Relaxed structures from a DFT study of N on Si's site next to a vacancy of Si in Si (Fd-3m)

They can include metastable forms and reference structures, such as a clean host or a free molecule. Learned potentials proposed many of the starting structures, and made any amorphous part.

A periodic cell (NSi254, charge -1, net moment 2 μB), relaxed in HSE06:
255
Lattice="-10.8781 10.8781 10.8781 10.8781 -10.8781 10.8781 10.8781 10.8781 -10.8781" pbc="T T T"
Si 9.521 9.525 -9.519
Si 8.157 10.883 -8.158
Si 6.8 9.521 -6.794
Si 12.236 9.517 -6.798
Si 10.874 5.435 -5.433
Si 8.154 8.155 -5.433
Si 13.599 8.155 -5.437
Si 5.455 10.883 -5.421
Si 10.874 10.88 -5.437
Si 6.792 6.786 -4.08
Si 12.236 6.8 -4.07
Si 4.088 9.516 -4.073
Si 9.519 9.517 -4.07
Si 14.957 4.109 -4.048
Si 6.828 12.238 -4.048
Si 10.874 2.733 -2.711
Si 16.324 2.726 -2.718
Si 8.16 5.441 -2.713
Si 13.6 5.488 -2.668
Si 5.452 8.155 -2.711
Si 10.879 8.161 -2.71
Si 2.724 10.878 -2.718
Si 8.207 10.881 -2.668
Si 5.445 13.605 -2.718
Si 14.958 1.368 -1.359
Si 6.788 4.07 -1.377
Si 4.079 6.768 -1.389
Si 1.362 9.514 -1.361
Si 4.087 12.239 -1.359
Si 1.364 14.961 -1.363
Si 12.231 4.104 -1.338
Si 9.521 6.802 -1.346
Si 6.823 9.512 -1.338
Si 16.317 0.003 0
Si 2.719 2.717 -0.011
Si 8.157 2.727 -0.006
Si 13.597 2.731 0.003
Si 5.446 5.438 -0.006
Si 10.895 5.484 0.038
Si 2.724 8.141 -0.016
Si 8.203 8.176 0.038
Si 0.002 10.873 0.003
Si 5.45 10.878 0.003
Si 2.722 13.598 0
Si 0.005 16.318 0.003
Si 14.955 -1.357 1.362
Si 1.352 1.368 1.356
Si 6.797 1.361 1.352
Si 12.23 1.364 1.352
Si 17.675 1.368 1.359
Si 4.08 4.078 1.352
Si 9.522 4.094 1.359
Si 14.944 4.098 1.373
Si 1.357 6.793 1.351
Si 6.813 6.803 1.359
Si 12.206 6.88 1.448
Si 4.082 9.511 1.352
Si 9.599 9.487 1.448
Si 1.362 12.236 1.362
Si 6.817 12.225 1.373
Si -1.351 14.961 1.363
Si 4.087 14.956 1.359
Si 1.366 17.68 1.359
Si 16.314 -2.717 2.725
Si 2.717 -0.002 2.715
Si 8.157 0 2.715
Si 13.595 0.005 2.722
Si -0.018 2.736 2.715
Si 5.439 2.72 2.717
Si 10.88 2.728 2.718
Si 16.314 2.731 2.72
Si 2.719 5.438 2.715
Si 8.17 5.451 2.729
Si 13.589 5.471 2.728
Si -0.002 8.155 2.718
Si 5.447 8.161 2.718
Si 2.724 10.876 2.722
Si 8.19 10.87 2.728
Si 0.002 13.595 2.725
Si 5.45 13.595 2.72
Si 2.724 16.316 2.72
Si -0.003 19.034 2.719
Si 10.977 8.258 2.931
Si 6.8 -1.364 4.077
Si 12.236 -1.36 4.081
Si -1.366 1.369 4.082
Si 4.077 1.358 4.077
Si 9.521 1.361 4.073
Si 14.965 1.364 4.087
Si 1.355 4.081 4.077
Si 6.802 4.083 4.075
Si 12.235 4.093 4.082
Si -1.369 6.8 4.081
Si 4.08 6.802 4.073
Si 9.534 6.815 4.092
Si 14.869 6.88 4.111
Si 1.359 9.517 4.081
Si 6.812 9.516 4.082
Si -1.365 12.235 4.079
Si 4.083 12.246 4.087
Si 9.599 12.15 4.11
Si 1.362 14.959 4.084
Si -1.365 17.672 4.082
Si 13.385 8.258 5.34
Si 10.976 10.668 5.341
Si 8.154 -2.725 5.443
Si 13.599 -2.721 5.443
Si 5.436 -0.005 5.437
Si 10.875 0.001 5.442
Si -2.728 2.733 5.442
Si 2.714 2.717 5.437
Si 8.159 2.717 5.434
Si 13.599 2.728 5.437
Si -0.006 5.435 5.443
Si 5.436 5.44 5.434
Si -2.729 8.161 5.437
Si 2.72 8.156 5.442
Si -0.002 10.88 5.443
Si 5.447 10.88 5.437
Si -2.74 13.587 5.433
Si 10.864 5.434 5.453
Si 8.153 8.145 5.453
Si 2.724 13.614 5.457
Si -4.169 12.216 6.715
Si 6.792 -4.078 6.812
Si 12.236 -4.088 6.797
Si 4.076 -1.359 6.804
Si 9.513 -1.362 6.804
Si 1.36 1.357 6.804
Si 6.802 1.357 6.789
Si 12.244 1.361 6.796
Si -1.36 4.073 6.812
Si 4.076 4.083 6.789
Si 9.515 4.07 6.802
Si 14.958 4.094 6.795
Si -4.094 6.802 6.795
Si 1.357 6.794 6.804
Si 6.789 6.796 6.802
Si 12.225 6.816 6.782
Si -1.369 9.517 6.797
Si 4.08 9.525 6.796
Si 9.534 9.506 6.782
Si 1.357 12.247 6.805
Si 6.813 12.239 6.795
Si -1.374 14.951 6.798
Si 13.6 -5.49 8.11
Si 5.451 2.732 8.138
Si 13.588 5.451 8.146
Si -5.477 8.176 8.114
Si -2.771 10.881 8.11
Si 8.17 10.869 8.147
Si -5.455 13.582 8.133
Si 8.16 -5.445 8.157
Si 5.428 -2.714 8.179
Si 10.874 -2.725 8.162
Si 2.723 0.004 8.168
Si 8.149 0.001 8.167
Si 0.005 2.709 8.179
Si 10.883 2.717 8.158
Si -2.726 5.441 8.157
Si 2.72 5.43 8.167
Si 8.16 5.441 8.157
Si 10.864 8.145 8.164
Si -0.006 8.155 8.162
Si 5.436 8.164 8.158
Si 2.719 10.883 8.16
Si 6.788 -6.781 9.528
Si 12.231 -6.82 9.494
Si 9.505 -4.078 9.525
Si 1.361 -1.358 9.531
Si 6.781 -1.351 9.536
Si 4.101 1.382 9.498
Si 9.527 1.357 9.515
Si -4.062 4.07 9.528
Si 1.367 4.062 9.536
Si 6.804 4.085 9.512
Si -6.798 6.803 9.504
Si -1.36 6.786 9.525
Si 4.076 6.808 9.515
Si 9.515 6.796 9.528
Si -4.101 9.512 9.494
Si 1.355 9.521 9.517
Si 6.801 9.523 9.515
Si 12.235 9.516 9.505
Si -6.812 12.225 9.5
Si -1.391 12.238 9.489
Si 4.057 -3.995 9.608
Si -1.276 1.338 9.608
Si 8.157 -8.152 10.87
Si 5.423 -5.414 10.894
Si 10.874 -5.447 10.865
Si 8.138 -2.714 10.889
Si 5.426 0.032 10.891
Si -2.695 2.704 10.894
Si 2.751 2.707 10.891
Si 8.179 2.732 10.866
Si -5.433 5.438 10.87
Si 0.005 5.419 10.889
Si 5.451 5.46 10.866
Si -8.157 8.161 10.87
Si -2.728 8.155 10.865
Si 2.714 8.161 10.881
Si 8.159 8.164 10.881
Si -5.442 10.878 10.867
Si -0.018 10.883 10.862
Si 2.698 -2.59 11.01
Si 0.129 -0.021 11.01
Si 9.487 -6.769 12.238
Si 9.513 -1.359 12.241
Si 6.818 1.382 12.216
Si 4.101 4.1 12.216
Si -4.05 6.768 12.238
Si 1.36 6.794 12.241
Si 6.802 6.808 12.241
Si -6.791 9.511 12.234
Si -1.366 9.516 12.229
Si 6.709 -3.995 12.26
Si -1.276 3.99 12.26
Si 3.924 -1.016 12.392
Si 1.703 1.206 12.392
N 3.044 0.325 13.273
Si 8.107 -5.39 13.595
Si 5.306 -2.59 13.619
Si 8.148 0.004 13.594
Si 0.129 2.587 13.619
Si 5.426 2.707 13.566
Si -2.671 5.388 13.595
Si 2.723 5.429 13.594
Si 8.149 5.43 13.597
Si -5.423 8.141 13.593
Si -0.004 8.157 13.596
Si 3.924 1.205 14.614
Si 6.781 4.062 14.949
Si 6.777 -6.774 14.964
Si 6.786 -1.358 14.956
Si -4.055 4.058 14.964
Si 1.361 4.067 14.956
Si -6.79 6.793 14.96
Si -1.359 6.79 14.959
Si 4.076 6.794 14.957
Si 5.306 -0.021 16.188
Si 2.698 2.587 16.188
Si 5.401 -5.394 16.3
Si -2.675 2.682 16.3
Si -5.426 5.431 16.32
Si 0.001 5.43 16.315
Si 5.428 5.419 16.311
Si 3.991 -1.391 17.596
Si 1.328 1.272 17.596
Si 4.057 3.99 17.593
Si -1.357 4.066 17.673
Si 2.711 -0.008 19.005
Si 0.017 2.682 18.992
Si -1.356 1.361 20.382
Si 0.002 0.002 21.748

A periodic cell (NSi254, charge -1), relaxed in HSE06:
255
Lattice="-10.8781 10.8781 10.8781 10.8781 -10.8781 10.8781 10.8781 10.8781 -10.8781" pbc="T T T"
Si 14.952 6.798 -6.794
Si 6.791 9.495 -6.793
Si 12.226 9.513 -6.797
Si 9.515 12.226 -6.801
Si 8.152 13.591 -5.45
Si 10.876 5.477 -5.398
Si 8.164 8.162 -5.414
Si 13.593 8.16 -5.435
Si 5.459 10.871 -5.418
Si 5.448 16.301 -5.429
Si 9.503 4.093 -4.078
Si 6.789 6.783 -4.088
Si 4.084 9.495 -4.086
Si 14.948 4.118 -4.04
Si 12.228 6.869 -4.013
Si 9.535 9.534 -4.042
Si 6.834 12.235 -4.043
Si 10.872 2.733 -2.719
Si 16.31 2.726 -2.708
Si 8.171 5.472 -2.706
Si 13.596 5.506 -2.661
Si 5.463 8.162 -2.713
Si 5.427 13.591 -2.726
Si 10.922 8.284 -2.603
Si 8.231 10.912 -2.647
Si 4.082 1.363 -1.362
Si 9.519 1.364 -1.358
Si 14.954 1.361 -1.352
Si 6.799 4.093 -1.374
Si 12.232 4.1 -1.353
Si 4.088 6.775 -1.394
Si 4.076 12.226 -1.363
Si 6.763 14.972 -1.376
Si 9.536 6.857 -1.341
Si 6.836 9.534 -1.342
Si 4.07 17.678 -1.348
Si 5.441 0.005 0.003
Si 10.881 -0.004 0.004
Si 2.73 2.73 0
Si 8.158 2.732 -0.005
Si 13.591 2.727 0.002
Si 19.026 2.724 -0.002
Si 5.479 5.477 -0.001
Si 10.883 5.47 0.006
Si 2.725 8.142 -0.023
Si 8.274 8.284 0.045
Si 5.446 10.881 0.004
Si 2.717 13.597 -0.007
Si 5.424 16.321 0.007
Si 2.709 19.043 0.005
Si 4.08 9.513 1.349
Si 9.7 9.759 1.347
Si 4.076 -1.355 1.362
Si 1.357 1.363 1.357
Si 6.807 1.366 1.36
Si 12.243 1.359 1.366
Si 17.672 1.355 1.358
Si 4.106 4.102 1.353
Si 9.524 4.1 1.355
Si 14.949 4.092 1.362
Si 1.363 6.798 1.352
Si 12.24 6.838 1.363
Si 6.865 6.869 1.351
Si 1.356 12.241 1.358
Si 6.805 12.244 1.364
Si 4.073 14.952 1.366
Si 1.351 17.676 1.364
Si 5.435 -2.719 2.721
Si 2.716 0.005 2.723
Si 8.164 -0.003 2.719
Si 13.604 -0.01 2.727
Si 19.024 -0.014 2.72
Si -0.008 2.719 2.718
Si 5.463 2.743 2.72
Si 10.879 2.727 2.714
Si 16.308 2.719 2.713
Si 2.724 5.438 2.715
Si 8.216 5.506 2.719
Si 13.599 5.464 2.722
Si 0.004 8.165 2.71
Si 5.443 8.16 2.716
Si 11.011 8.324 2.699
Si -2.724 10.878 2.725
Si 2.722 10.883 2.717
Si 8.162 10.88 2.734
Si -0.001 13.608 2.731
Si 5.438 13.597 2.727
Si 2.714 16.317 2.724
Si -0.024 19.02 2.726
Si 6.804 -1.366 4.08
Si 12.235 -1.376 4.085
Si 4.093 1.37 4.076
Si 9.525 1.361 4.076
Si 14.968 1.354 4.091
Si 1.365 4.074 4.074
Si 6.837 4.118 4.071
Si 12.239 4.092 4.071
Si 17.673 4.072 4.072
Si -1.349 6.8 4.071
Si 4.084 6.798 4.075
Si 9.608 6.907 4.054
Si -4.048 9.499 4.107
Si 1.361 9.523 4.077
Si 6.795 9.52 4.074
Si -1.363 12.241 4.083
Si 4.075 12.248 4.093
Si 1.352 14.98 4.107
Si 6.797 14.956 4.091
Si -1.395 17.653 4.089
Si 13.599 -2.758 5.422
Si 8.161 -2.733 5.445
Si 0.003 0.003 5.447
Si 5.444 -0.001 5.438
Si 10.865 -0.011 5.449
Si 2.726 2.719 5.439
Si 8.169 2.726 5.433
Si 13.59 2.719 5.431
Si 0.006 5.443 5.424
Si 5.45 5.444 5.437
Si 10.887 5.47 5.424
Si 2.721 8.159 5.436
Si 8.179 8.176 5.426
Si -5.44 10.841 5.439
Si 0.002 10.883 5.442
Si 5.437 10.877 5.445
Si -2.741 13.598 5.431
Si 5.436 -5.434 5.451
Si -2.693 8.146 5.454
Si 2.719 13.621 5.464
Si 8.155 13.591 5.451
Si 12.227 -4.147 6.742
Si 9.595 9.538 6.719
Si 6.788 -4.07 6.817
Si 4.073 -1.358 6.796
Si 9.492 -1.366 6.823
Si 1.363 1.366 6.806
Si 6.805 1.362 6.794
Si 12.235 1.355 6.794
Si -1.376 4.094 6.764
Si 4.09 4.078 6.798
Si 9.524 4.097 6.786
Si 14.95 4.072 6.796
Si -4.075 6.797 6.804
Si 1.364 6.794 6.796
Si 6.816 6.808 6.789
Si 12.246 6.821 6.785
Si -6.772 9.499 6.831
Si -1.346 9.517 6.81
Si 4.079 9.512 6.805
Si -4.089 12.232 6.79
Si 1.359 12.244 6.807
Si 6.793 12.24 6.806
Si 13.606 -5.491 8.103
Si 10.878 -2.758 8.127
Si 13.597 -0.014 8.147
Si 10.875 2.724 8.149
Si -0.018 2.761 8.118
Si 10.881 8.17 8.145
Si 8.199 10.874 8.117
Si -5.448 13.598 8.138
Si 8.158 -5.438 8.158
Si 5.425 -2.702 8.18
Si 2.733 0.002 8.163
Si 8.117 -0.004 8.2
Si 5.451 2.713 8.156
Si -2.724 5.437 8.155
Si 2.719 5.43 8.157
Si 8.157 5.44 8.158
Si 13.598 5.45 8.15
Si -5.425 8.146 8.186
Si 5.444 8.145 8.162
Si 0.006 8.15 8.166
Si -8.154 10.878 8.155
Si -2.722 10.877 8.157
Si 2.718 10.875 8.165
Si 9.515 -9.515 9.514
Si 6.785 -6.781 9.525
Si 12.241 -6.8 9.51
Si 9.508 -4.074 9.518
Si 12.234 -1.383 9.496
Si 4.069 1.376 9.509
Si 9.513 1.363 9.516
Si 1.357 4.054 9.498
Si 6.794 4.074 9.516
Si 12.234 4.085 9.512
Si -1.358 6.787 9.521
Si 4.081 6.772 9.523
Si 9.517 6.804 9.509
Si -4.069 9.517 9.533
Si 1.366 9.508 9.527
Si 6.822 9.512 9.493
Si 4.053 -3.972 9.609
Si 6.719 -1.34 9.596
Si -1.28 1.451 9.599
Si 1.346 -1.119 9.701
Si 2.45 2.438 10.819
Si 5.423 -5.408 10.887
Si 10.876 -5.437 10.872
Si 8.144 -2.708 10.882
Si 10.879 -0.005 10.865
Si 8.154 2.717 10.88
Si -2.761 2.761 10.861
Si 5.35 5.326 10.893
Si -0.012 5.405 10.867
Si 10.871 5.441 10.877
Si 2.719 8.135 10.884
Si 8.126 8.12 10.879
Si -2.713 8.15 10.885
Si 5.448 10.867 10.866
Si 10.864 10.873 10.88
Si 2.698 -2.554 11.012
Si 5.319 0.021 10.993
Si 0.306 0.616 11.186
Si 9.511 -6.793 12.235
Si 6.784 -4.057 12.247
Si 9.516 -1.353 12.235
Si 6.791 1.354 12.236
Si 3.899 3.873 12.164
Si -1.381 4.054 12.236
Si 9.509 4.078 12.242
Si 6.741 6.731 12.228
Si -4.083 6.794 12.243
Si 1.35 6.76 12.229
Si -1.352 9.508 12.245
Si 4.084 9.502 12.236
Si 9.495 9.496 12.234
Si 3.936 -1.2 12.585
Si -0.06 2.438 13.329
Si 8.149 -5.429 13.598
Si 5.436 -2.698 13.634
Si 5.293 2.57 13.568
Si 2.677 5.333 13.556
Si -2.722 5.43 13.598
Si 8.102 5.387 13.607
Si 0.005 8.135 13.598
Si 5.422 8.12 13.6
N 3.045 -0.32 13.924
Si 1.706 -1.2 14.815
Si 3.937 1.002 14.816
Si 1.285 3.873 14.778
Si -1.37 1.377 14.948
Si 6.699 3.987 14.928
Si 4.043 6.729 14.922
Si 4.101 -4.089 14.98
Si -1.356 6.772 14.96
Si 0.114 0.021 16.198
Si 2.689 2.57 16.172
Si 0.014 5.326 16.229
Si 2.755 -2.698 16.315
Si 5.421 5.406 16.3
Si 4.049 3.987 17.578
Si 1.357 1.354 17.67
Si -1.363 4.074 17.673
Si 0.001 2.717 19.033
Si 1.356 -1.353 20.395

A periodic cell (NSi254, charge +1), relaxed in DD-r2SCAN (8.5% exact exchange):
255
Lattice="-10.8755 10.8755 10.8755 10.8755 -10.8755 10.8755 10.8755 10.8755 -10.8755" pbc="T T T"
Si 9.518 9.522 -9.511
Si 10.874 8.155 -8.153
Si 8.155 10.881 -8.153
Si 9.512 6.794 -6.793
Si 6.799 9.518 -6.792
Si 10.872 5.435 -5.433
Si 8.154 8.154 -5.433
Si 5.456 10.878 -5.419
Si 14.955 4.106 -4.05
Si 6.794 6.787 -4.078
Si 12.235 6.799 -4.073
Si 4.092 9.514 -4.068
Si 9.517 9.517 -4.073
Si 6.825 12.237 -4.05
Si 10.87 2.739 -2.706
Si 16.318 2.727 -2.717
Si 8.159 5.44 -2.713
Si 13.599 5.489 -2.671
Si 5.458 8.152 -2.705
Si 10.88 8.162 -2.716
Si 2.724 10.872 -2.718
Si 8.208 10.881 -2.671
Si 5.446 13.6 -2.717
Si 2.721 16.312 -2.718
Si 14.955 1.364 -1.362
Si 6.791 4.073 -1.374
Si 4.079 6.769 -1.387
Si 1.361 9.511 -1.361
Si 4.082 12.237 -1.362
Si 1.357 20.39 -1.355
Si 12.237 4.109 -1.333
Si 9.525 6.807 -1.349
Si 6.828 9.518 -1.333
Si 0.001 0.004 0.004
Si 16.312 0.006 0
Si 2.718 2.718 -0.006
Si 8.154 2.725 -0.008
Si 13.593 2.725 0.001
Si 5.443 5.436 -0.008
Si 10.881 5.484 0.041
Si 2.721 8.139 -0.018
Si 8.204 8.163 0.042
Si 0.003 10.869 0.003
Si 5.444 10.875 0.001
Si 2.724 13.594 0
Si 0.006 16.31 0.013
Si 12.229 1.357 1.349
Si 1.357 6.788 1.346
Si 4.076 9.511 1.349
Si 14.953 -1.359 1.36
Si 1.354 1.37 1.362
Si 6.799 1.362 1.355
Si 17.675 1.364 1.358
Si 4.08 4.081 1.355
Si 9.523 4.087 1.362
Si 14.953 4.084 1.36
Si 6.806 6.805 1.362
Si 12.253 6.874 1.434
Si -1.363 9.516 1.362
Si 9.595 9.534 1.436
Si 1.359 12.235 1.36
Si 6.803 12.234 1.36
Si -1.351 14.955 1.367
Si 4.082 14.957 1.357
Si 1.365 17.675 1.365
Si 16.31 -2.715 2.726
Si 2.718 0 2.717
Si 8.155 -0.004 2.714
Si 13.594 0.002 2.719
Si -0.019 2.737 2.716
Si 5.437 2.719 2.714
Si 10.877 2.715 2.715
Si 16.312 2.725 2.72
Si 2.715 5.437 2.714
Si 8.155 5.436 2.716
Si 13.59 5.44 2.723
Si -0.002 8.152 2.714
Si 5.434 8.158 2.715
Si 2.72 10.876 2.719
Si 8.159 10.871 2.723
Si 0.003 13.592 2.726
Si 5.444 13.593 2.719
Si 2.724 16.312 2.723
Si 10.88 8.158 2.869
Si 14.952 -4.081 4.079
Si 1.359 -1.359 4.08
Si 6.799 -1.364 4.077
Si 12.235 -1.361 4.078
Si -1.37 1.374 4.081
Si 4.078 1.359 4.078
Si 9.518 1.354 4.073
Si 14.964 1.357 4.084
Si 1.354 4.081 4.077
Si 6.796 4.077 4.083
Si 12.233 4.074 4.08
Si -1.366 6.799 4.078
Si 4.073 6.8 4.073
Si 9.499 6.78 4.138
Si 1.357 9.516 4.078
Si 6.793 9.514 4.08
Si -1.363 12.233 4.079
Si 4.076 12.246 4.084
Si 1.361 14.956 4.083
Si 2.723 -2.724 5.439
Si 8.154 -2.723 5.441
Si 13.599 -2.72 5.443
Si -0.005 0.005 5.439
Si 5.435 -0.007 5.434
Si 10.874 -0.003 5.439
Si -2.733 2.739 5.443
Si 2.712 2.716 5.434
Si 8.153 2.706 5.432
Si 13.598 2.716 5.436
Si -0.005 5.435 5.441
Si 5.424 5.435 5.432
Si -2.723 8.162 5.432
Si 2.715 8.155 5.439
Si 13.44 8.162 5.43
Si 10.874 10.732 5.44
Si -0.002 10.88 5.443
Si 5.434 10.88 5.436
Si -2.735 13.588 5.43
Si 10.853 5.393 5.46
Si 8.112 8.135 5.459
Si 2.721 13.613 5.456
Si -4.16 12.221 6.715
Si 6.794 -4.078 6.807
Si 12.235 -4.084 6.796
Si 4.076 -1.36 6.8
Si 9.512 -1.363 6.801
Si 1.358 1.358 6.8
Si 6.797 1.352 6.789
Si 12.24 1.354 6.795
Si 9.499 4.049 6.814
Si -1.36 4.075 6.807
Si 4.07 4.079 6.789
Si 14.951 4.087 6.79
Si -4.089 6.807 6.788
Si 1.355 6.794 6.801
Si 6.768 6.781 6.814
Si 12.175 6.781 6.813
Si -1.366 9.516 6.796
Si 4.073 9.522 6.795
Si 9.498 9.456 6.815
Si 1.357 12.249 6.807
Si 6.805 12.233 6.79
Si -1.37 14.951 6.798
Si 13.599 -5.485 8.106
Si 5.451 2.733 8.132
Si -5.481 8.163 8.109
Si -2.767 10.881 8.105
Si -5.449 13.583 8.131
Si 8.158 -5.443 8.154
Si 5.431 -2.711 8.173
Si 10.872 -2.723 8.159
Si 2.726 0.008 8.161
Si 8.15 0.001 8.163
Si 0.008 2.713 8.173
Si 10.881 2.706 8.16
Si -2.725 5.44 8.154
Si 2.719 5.432 8.163
Si 8.153 5.435 8.16
Si 10.854 8.135 8.201
Si -0.005 8.154 8.159
Si 5.424 8.163 8.16
Si 2.715 10.881 8.158
Si 8.154 10.879 8.159
Si 6.791 -6.782 9.522
Si 12.237 -6.823 9.486
Si 9.506 -4.078 9.519
Si 1.364 -1.355 9.519
Si 6.783 -1.351 9.529
Si 4.103 1.385 9.49
Si 9.524 1.352 9.515
Si -4.064 4.073 9.522
Si 1.367 4.065 9.529
Si 6.799 4.081 9.513
Si 12.23 4.078 9.517
Si -6.8 6.805 9.507
Si -1.36 6.787 9.519
Si 4.07 6.806 9.515
Si 9.499 6.781 9.545
Si -4.106 9.518 9.484
Si 1.354 9.518 9.514
Si 6.796 9.511 9.517
Si -6.798 12.234 9.51
Si -1.388 12.236 9.488
Si 4.064 -3.996 9.597
Si -1.278 1.345 9.597
Si 8.154 -8.148 10.87
Si 10.87 -5.45 10.856
Si 5.426 -5.412 10.887
Si 8.14 -2.711 10.882
Si 5.434 0.041 10.878
Si -2.693 2.708 10.887
Si 2.76 2.717 10.878
Si 8.181 2.733 10.862
Si -5.43 5.436 10.87
Si 0.008 5.422 10.882
Si 5.451 5.463 10.862
Si -8.153 8.158 10.879
Si -2.733 8.152 10.855
Si 2.712 8.16 10.878
Si 8.153 8.163 10.889
Si -5.439 10.875 10.869
Si -0.019 10.878 10.857
Si 2.717 -2.571 10.993
Si 0.147 -0.001 10.993
Si 9.487 -6.769 12.234
Si 6.716 -3.996 12.249
Si 6.823 1.385 12.21
Si -1.278 3.998 12.249
Si 4.103 4.105 12.21
Si -4.051 6.769 12.233
Si 1.358 6.795 12.237
Si 6.798 6.806 12.243
Si -6.787 9.511 12.237
Si -1.37 9.514 12.221
Si 3.936 -1.004 12.377
Si 1.715 1.218 12.376
N 3.041 0.323 13.272
Si 8.108 -5.386 13.59
Si 5.32 -2.572 13.596
Si 8.152 0.008 13.586
Si 0.147 2.603 13.596
Si 5.435 2.716 13.553
Si -2.668 5.39 13.589
Si 2.727 5.434 13.586
Si 8.15 5.432 13.594
Si -5.42 8.138 13.592
Si -0.006 8.155 13.59
Si 3.936 1.218 14.598
Si 4.002 -4.001 14.936
Si 6.794 -1.355 14.949
Si -1.283 1.285 14.935
Si 1.364 4.076 14.949
Si 6.783 4.065 14.946
Si 6.77 -6.766 14.952
Si -4.048 4.052 14.951
Si -6.784 6.788 14.956
Si -1.358 6.792 14.954
Si 5.32 -0.002 16.166
Si 2.717 2.603 16.166
Si 5.396 -5.39 16.307
Si -2.673 2.679 16.308
Si -5.418 5.425 16.319
Si 0.005 5.435 16.308
Si 5.431 5.422 16.305
Si 4 -1.342 17.593
Si 1.378 1.286 17.597
Si 4.064 3.998 17.591
Si -1.35 4.069 17.663
Si 2.714 -0.004 19.029
Si 0.005 2.679 18.986
Si -1.353 1.357 20.383
